Relaxed crystal structures

Zr6Rh16Si7 (Fm-3m), relaxed in r2SCAN:
{"group": "Fm-3m", "cell": {"a": 11.968}, "sites": [["Zr", "24e", 0.2968, 0, 0], ["Rh", "32f", 0.1179, 0.1179, 0.1179], ["Rh", "32f", 0.3376, 0.3376, 0.3376], ["Si", "4a", 0, 0, 0], ["Si", "24d", 0, 0.25, 0.25]]}

Zr6Pt16Si7 (Fm-3m), relaxed in r2SCAN:
{"group": "Fm-3m", "cell": {"a": 12.227}, "sites": [["Zr", "24e", 0.2959, 0, 0], ["Pt", "32f", 0.1159, 0.1159, 0.1159], ["Pt", "32f", 0.3393, 0.3393, 0.3393], ["Si", "4a", 0, 0, 0], ["Si", "24d", 0, 0.25, 0.25]]}

Hf6Pt16Si7 (Fm-3m), relaxed in r2SCAN:
{"group": "Fm-3m", "cell": {"a": 12.185}, "sites": [["Hf", "24e", 0.2978, 0, 0], ["Pt", "32f", 0.116, 0.116, 0.116], ["Pt", "32f", 0.3401, 0.3401, 0.3401], ["Si", "4a", 0, 0, 0], ["Si", "24d", 0, 0.25, 0.25]]}

Pa6Rh16Si7 (Fm-3m), relaxed in r2SCAN:
{"group": "Fm-3m", "cell": {"a": 12.278}, "sites": [["Pa", "24e", 0.2869, 0, 0], ["Rh", "32f", 0.1188, 0.1188, 0.1188], ["Rh", "32f", 0.3381, 0.3381, 0.3381], ["Si", "4a", 0, 0, 0], ["Si", "24d", 0, 0.25, 0.25]]}

Zr6Ir16Si7 (Fm-3m), relaxed in r2SCAN:
{"group": "Fm-3m", "cell": {"a": 12.056}, "sites": [["Zr", "24e", 0.2988, 0, 0], ["Ir", "32f", 0.1177, 0.1177, 0.1177], ["Ir", "32f", 0.3377, 0.3377, 0.3377], ["Si", "4a", 0, 0, 0], ["Si", "24d", 0, 0.25, 0.25]]}
